Relaxed crystal structures

Hg3In2Se5S (R3), relaxed in r2SCAN+rVV10:
{"group": "R3", "cell": {"a": 7.233, "c": 20.427}, "sites": [["Hg", "9b", 0.0102, 0.3081, 0], ["In", "3a", 0, 0, 0.5008], ["In", "3a", 0, 0, 0.8342], ["Se", "3a", 0, 0, 0.0661], ["Se", "3a", 0, 0, 0.7075], ["Se", "9b", -0.0006, 0.3081, 0.2052], ["S", "3a", 0, 0, 0.3787]]}

Hg3In2Se3S3 (R3), relaxed in r2SCAN+rVV10:
{"group": "R3", "cell": {"a": 7.264, "c": 20.041}, "sites": [["Hg", "9b", 0.0022, 0.2911, 0], ["In", "3a", 0, 0, 0.1656], ["In", "3a", 0, 0, 0.4967], ["Se", "3a", 0, 0, 0.2938], ["Se", "3a", 0, 0, 0.6263], ["Se", "3a", 0, 0, 0.9264], ["S", "9b", 0.0024, 0.3461, 0.7925]]}

Li2In2SiSe6 (Cc), relaxed in r2SCAN:
{"group": "Cc", "cell": {"a": 12.761, "b": 7.451, "c": 12.705, "beta": 109.72}, "sites": [["Li", "4a", 0, 0.1017, 0], ["Li", "4a", 0.2074, 0.2982, 0.6617], ["In", "4a", 0.019, 0.4056, 0.3095], ["In", "4a", 0.3433, 0.0664, 0.0065], ["Si", "4a", 0.2729, 0.2314, 0.2498], ["Se", "4a", 0.0148, 0.2555, 0.4931], ["Se", "4a", 0.1988, 0.2593, 0.0621], ["Se", "4a", 0.2038, 0.0183, 0.8019], ["Se", "4a", 0.2256, 0.4783, 0.3284], ["Se", "4a", 0.3943, 0.2327, 0.62], ["Se", "4a", 0.4605, 0.2468, 0.3031]]}
